Relaxed structures: I41/a CaWO4(001) on I-42d CuBS2(101)

2 cells of CaWO4(001) on 2 of CuBS2(101), with [100] along [010]; the film is strained by −1.4% and −4.7% in the plane and +2.8% along its normal. The learned potential PET-MAD placed the film on the substrate, for up to three pairs of terminations. DFT then relaxed up to 6 Å on each side of the interface, with the rest of the substrate held and the rest of the film rigid, and the same atoms of each slab alone.

The interface (20 B, 14 Ca, 20 Cu, 56 O, 40 S and 14 W atoms), relaxed in r2SCAN+rVV10:
164
Lattice="4.9743 0 0 0 10.2938 0 0 0 56" pbc="T T F"
S 1.211 3.147 7.133
S 3.699 8.294 7.133
S 3.466 1.064 7.762
S 0.979 6.211 7.762
B 0.268 4.503 7.949
B 2.755 9.65 7.949
B 2.464 2.561 8.438
B 4.951 7.708 8.438
S 3.653 4.152 8.78
S 1.166 9.299 8.78
Cu 4.912 0.728 9.508
Cu 2.424 5.875 9.508
S 1.515 2.241 10.095
S 4.003 7.388 10.095
Cu 0.007 3.855 10.589
Cu 2.494 9.002 10.589
S 3.728 0.425 11.402
S 1.241 5.572 11.402
B 2.484 1.873 11.721
B 4.971 7.02 11.721
S 3.468 3.468 12.257
S 0.981 8.615 12.257
B 2.487 5.055 12.801
B 0 10.202 12.801
S 1.244 1.368 13.115
S 3.731 6.515 13.115
Cu 0 3.083 13.89
Cu 2.487 8.229 13.89
S 1.507 4.67 14.434
S 3.994 9.817 14.434
Cu 2.487 1.11 14.979
Cu 0 6.257 14.979
S 3.731 2.824 15.753
S 1.244 7.971 15.753
B 2.487 4.284 16.067
B 0 9.431 16.067
S 0.981 0.725 16.612
S 3.468 5.872 16.612
B 0 2.312 17.156
B 2.487 7.459 17.156
S 1.244 3.772 17.47
S 3.731 8.919 17.47
Cu 2.487 0.339 18.245
Cu 0 5.486 18.245
S 3.994 1.927 18.789
S 1.507 7.073 18.789
Cu 2.487 3.514 19.334
Cu 0 8.661 19.334
S 1.244 0.081 20.108
S 3.731 5.228 20.108
B 0 1.541 20.422
B 2.487 6.688 20.422
S 0.981 3.128 20.967
S 3.468 8.275 20.967
B 0 4.716 21.511
B 2.487 9.863 21.511
S 3.731 1.029 21.825
S 1.244 6.176 21.825
Cu 2.487 2.743 22.6
Cu 0 7.89 22.6
S 3.985 4.345 23.142
S 1.507 9.469 23.15
Cu 4.953 0.736 23.693
Cu 2.443 5.912 23.732
S 1.22 2.473 24.415
S 3.736 7.622 24.458
B 4.972 3.935 24.76
B 2.489 9.058 24.785
S 3.458 0.358 25.321
S 0.945 5.516 25.386
B 2.434 1.962 25.817
B 4.895 7.108 25.93
S 3.687 3.422 26.127
S 1.254 8.563 26.218
Cu 0.188 0.187 26.693
Cu 2.64 5.276 26.747
S 1.762 1.57 27.543
S 4.085 6.719 27.608
Cu 4.897 2.644 27.696
Cu 2.772 8.463 27.928
O 2.859 9.821 29.403
O 4.727 2.861 29.643
O 2.558 4.642 29.565
O 0.435 8.454 29.663
Ca 1.341 1.221 30.436
Ca 1.341 6.445 30.387
W 3.978 8.999 30.531
W 3.683 3.867 30.673
O 3.086 7.638 31.306
O 4.728 5.146 31.411
O 4.64 0.053 31.53
O 2.75 2.609 31.607
O 0.335 2.638 32.339
O 2.239 5.091 32.293
O 2.16 10.216 32.313
O 0.534 7.756 32.354
W 1.323 3.84 33.23
Ca 3.829 6.435 33.319
W 1.324 9.018 33.335
Ca 3.775 1.283 33.37
O 2.49 3.059 34.322
O 0.138 4.672 34.262
O 2.576 8.214 34.306
O 0.099 9.817 34.348
O 2.561 0.52 35.24
O 0.083 2.061 35.242
O 2.561 5.667 35.24
O 0.083 7.207 35.242
Ca 3.808 3.862 36.219
Ca 3.808 9.008 36.219
W 1.323 1.289 36.26
W 1.323 6.436 36.26
O 0.505 0.035 37.234
O 2.155 2.526 37.245
O 0.505 5.182 37.234
O 2.155 7.673 37.245
O 2.992 0.036 38.112
O 4.642 2.524 38.102
O 2.992 5.183 38.112
O 4.642 7.671 38.102
W 3.809 1.289 39.087
Ca 1.322 3.861 39.128
W 3.809 6.436 39.087
Ca 1.322 9.008 39.128
O 0.071 0.517 40.108
O 2.571 2.063 40.105
O 0.071 5.664 40.108
O 2.571 7.21 40.105
O 0.073 3.094 41.029
O 2.57 4.634 41.031
O 0.073 8.241 41.029
O 2.57 9.781 41.031
Ca 1.321 1.288 42.008
W 3.81 3.863 42.049
Ca 1.321 6.435 42.008
W 3.81 9.01 42.049
O 2.992 2.609 43.023
O 4.642 5.1 43.034
O 2.992 7.756 43.023
O 4.642 10.246 43.034
O 0.507 2.598 43.93
O 2.15 5.115 43.924
O 0.507 7.745 43.93
O 2.15 10.261 43.924
W 1.323 3.862 44.889
W 1.323 9.009 44.889
Ca 3.809 1.288 44.952
Ca 3.809 6.434 44.952
O 2.543 3.035 45.883
O 0.108 4.696 45.888
O 2.543 8.182 45.883
O 0.108 9.843 45.888
O 2.591 0.425 46.87
O 0.06 2.158 46.86
O 2.591 5.572 46.87
O 0.06 7.305 46.86
W 1.322 1.291 47.804
Ca 3.812 3.862 47.766
W 1.322 6.438 47.804
Ca 3.812 9.009 47.766
O 0.462 0.11 48.792
O 2.175 2.48 48.79
O 0.462 5.257 48.792
O 2.175 7.627 48.79

The strained slab of I41/a CaWO4(001) alone (14 Ca, 56 O and 14 W atoms), relaxed in r2SCAN+rVV10:
84
Lattice="4.9743 0 0 0 10.2938 0 0 0 33.6" pbc="T T F"
O 4.951 2.974 7.169
O 2.705 4.754 7.169
O 4.951 8.121 7.169
O 2.705 9.901 7.169
Ca 1.341 1.29 8.15
Ca 1.341 6.437 8.15
W 3.828 3.864 8.194
W 3.828 9.011 8.194
O 2.913 2.603 9.112
O 4.744 5.122 9.113
O 2.913 7.75 9.112
O 4.744 10.269 9.113
O 0.466 2.605 9.995
O 2.218 5.119 9.995
O 0.466 7.752 9.995
O 2.218 10.266 9.995
W 1.341 3.863 10.928
W 1.341 9.01 10.928
Ca 3.828 1.29 11.011
Ca 3.828 6.437 11.011
O 2.548 3.069 11.961
O 0.131 4.657 11.959
O 2.548 8.216 11.961
O 0.131 9.803 11.959
O 2.579 0.519 12.911
O 0.102 2.059 12.913
O 2.579 5.666 12.911
O 0.102 7.206 12.913
W 1.341 1.288 13.93
Ca 3.827 3.861 13.889
W 1.341 6.435 13.93
Ca 3.827 9.007 13.889
O 0.523 0.034 14.904
O 2.174 2.525 14.916
O 0.523 5.181 14.904
O 2.174 7.672 14.916
O 3.011 0.035 15.782
O 4.661 2.523 15.772
O 3.011 5.182 15.782
O 4.661 7.67 15.772
W 3.828 1.288 16.758
Ca 1.341 3.86 16.798
W 3.828 6.435 16.758
Ca 1.341 9.007 16.798
O 0.09 0.516 17.778
O 2.59 2.062 17.775
O 0.09 5.663 17.778
O 2.59 7.209 17.775
O 0.092 3.093 18.7
O 2.589 4.633 18.701
O 0.092 8.24 18.7
O 2.589 9.78 18.701
Ca 1.34 1.287 19.678
W 3.829 3.862 19.72
Ca 1.34 6.434 19.678
W 3.829 9.009 19.72
O 3.011 2.608 20.693
O 4.661 5.098 20.705
O 3.011 7.755 20.693
O 4.661 10.245 20.705
O 0.526 2.597 21.6
O 2.169 5.114 21.594
O 0.526 7.744 21.6
O 2.169 10.26 21.594
Ca 3.828 1.286 22.622
W 1.342 3.861 22.559
Ca 3.828 6.433 22.622
W 1.342 9.008 22.559
O 2.562 3.034 23.554
O 0.127 4.695 23.558
O 2.562 8.181 23.554
O 0.127 9.842 23.558
O 2.61 0.424 24.54
O 0.079 2.157 24.53
O 2.61 5.571 24.54
O 0.079 7.304 24.53
Ca 3.831 3.861 25.436
Ca 3.831 9.008 25.436
W 1.341 1.29 25.474
W 1.341 6.437 25.474
O 0.48 0.109 26.462
O 2.194 2.479 26.46
O 0.48 5.256 26.462
O 2.194 7.626 26.46

The interface (20 B, 14 Ca, 20 Cu, 56 O, 40 S and 14 W atoms), relaxed in r2SCAN+rVV10:
164
Lattice="4.9743 0 0 0 10.2938 0 0 0 56" pbc="T T F"
S 4.327 5.088 7.061
S 1.839 10.235 7.061
Cu 2.574 3.954 7.212
Cu 0.087 9.101 7.212
Cu 0.241 1.209 8.033
Cu 2.728 6.356 8.033
S 1.191 3.138 8.582
S 3.678 8.284 8.582
B 4.929 4.648 8.827
B 2.442 9.795 8.827
S 3.47 1.075 9.398
S 0.982 6.222 9.398
B 2.497 2.661 9.959
B 0.01 7.808 9.959
S 3.721 4.126 10.27
S 1.234 9.273 10.27
Cu 4.962 0.695 11.041
Cu 2.475 5.842 11.041
S 1.515 2.265 11.585
S 4.002 7.412 11.585
Cu 0 3.853 12.129
Cu 2.487 9 12.129
S 3.731 0.42 12.903
S 1.244 5.567 12.903
B 2.487 1.881 13.218
B 0 7.027 13.218
S 3.468 3.468 13.762
S 0.981 8.615 13.762
B 2.487 5.055 14.306
B 0 10.202 14.306
S 1.244 1.368 14.621
S 3.731 6.515 14.621
Cu 0 3.083 15.395
Cu 2.487 8.229 15.395
S 1.507 4.67 15.939
S 3.994 9.817 15.939
Cu 2.487 1.11 16.484
Cu 0 6.257 16.484
S 3.731 2.824 17.258
S 1.244 7.971 17.258
B 2.487 4.284 17.573
B 0 9.431 17.573
S 0.981 0.725 18.117
S 3.468 5.872 18.117
B 0 2.312 18.661
B 2.487 7.459 18.661
S 1.244 3.772 18.976
S 3.731 8.919 18.976
Cu 2.487 0.339 19.75
Cu 0 5.486 19.75
S 3.994 1.927 20.294
S 1.507 7.073 20.294
Cu 2.487 3.514 20.839
Cu 0 8.661 20.839
S 1.244 0.081 21.613
S 3.731 5.228 21.613
B 0 1.541 21.928
B 2.487 6.688 21.928
S 0.981 3.128 22.472
S 3.468 8.275 22.472
B 4.97 4.73 23.016
B 2.479 9.855 23.021
S 3.72 1.028 23.331
S 1.246 6.178 23.341
Cu 4.972 7.889 24.111
Cu 2.467 2.739 24.155
S 3.977 4.368 24.631
S 1.512 9.465 24.656
Cu 4.951 0.713 25.184
Cu 2.453 5.94 25.241
S 1.136 2.453 25.938
S 3.741 7.642 25.971
B 4.953 4.066 26.276
B 2.509 9.125 26.302
B 2.722 2.088 26.744
S 3.487 0.406 26.879
S 1.006 5.516 26.913
B 0.047 7.17 27.36
S 3.649 3.47 27.566
S 1.289 8.623 27.709
O 4.42 6.989 28.681
O 2.956 0.264 29.734
O 0.271 1.843 29.703
O 2.038 5.788 29.716
W 3.598 6.4 30.177
Ca 1.3 3.757 30.433
Ca 1.446 9.095 30.53
W 3.99 1.224 30.758
O 4.507 5.134 31.037
O 3.276 7.823 31.21
O 3.018 2.607 31.415
O 4.925 0.027 31.79
O 2.385 0.059 32.415
O 0.513 2.539 32.42
O 2.115 5.139 32.404
O 0.709 7.664 32.356
W 1.352 1.222 33.327
Ca 3.805 3.825 33.352
W 1.373 6.397 33.405
Ca 3.915 8.934 33.394
O 2.561 2.049 34.338
O 0.055 5.613 34.315
O 0.198 0.43 34.424
O 2.64 7.18 34.383
O 0.129 3.042 35.291
O 2.607 4.582 35.289
O 0.129 8.189 35.291
O 2.607 9.729 35.289
Ca 3.855 1.241 36.268
W 1.369 3.813 36.309
Ca 3.855 6.388 36.268
W 1.369 8.96 36.309
O 2.201 2.576 37.294
O 0.551 5.067 37.283
O 2.201 7.723 37.294
O 0.551 10.214 37.283
O 4.688 2.578 38.15
O 3.038 5.066 38.161
O 4.688 7.725 38.15
O 3.038 10.213 38.161
W 3.855 3.813 39.136
W 3.855 8.96 39.136
Ca 1.368 1.241 39.176
Ca 1.368 6.388 39.176
O 2.618 3.039 40.154
O 0.117 4.586 40.157
O 2.618 8.186 40.154
O 0.117 9.732 40.157
O 2.616 0.469 41.08
O 0.12 2.009 41.078
O 2.616 5.615 41.08
O 0.12 7.156 41.078
W 3.856 1.24 42.098
Ca 1.367 3.814 42.057
W 3.856 6.387 42.098
Ca 1.367 8.961 42.057
O 4.689 0.003 43.083
O 3.038 2.494 43.072
O 4.689 5.15 43.083
O 3.038 7.641 43.072
O 0.553 2.504 43.979
O 2.196 5.135 43.973
O 0.553 7.651 43.979
O 2.196 10.282 43.973
W 1.369 1.24 44.937
W 1.369 6.387 44.937
Ca 3.855 3.815 45.001
Ca 3.855 8.962 45.001
O 0.154 0.407 45.936
O 2.59 2.067 45.932
O 0.154 5.554 45.936
O 2.59 7.214 45.932
O 0.106 2.944 46.909
O 2.638 4.677 46.918
O 0.106 8.091 46.909
O 2.638 9.824 46.918
Ca 3.858 1.24 47.815
Ca 3.858 6.387 47.815
W 1.368 3.811 47.853
W 1.368 8.958 47.853
O 2.221 2.622 48.839
O 0.508 4.993 48.841
O 2.221 7.769 48.839
O 0.508 10.14 48.841
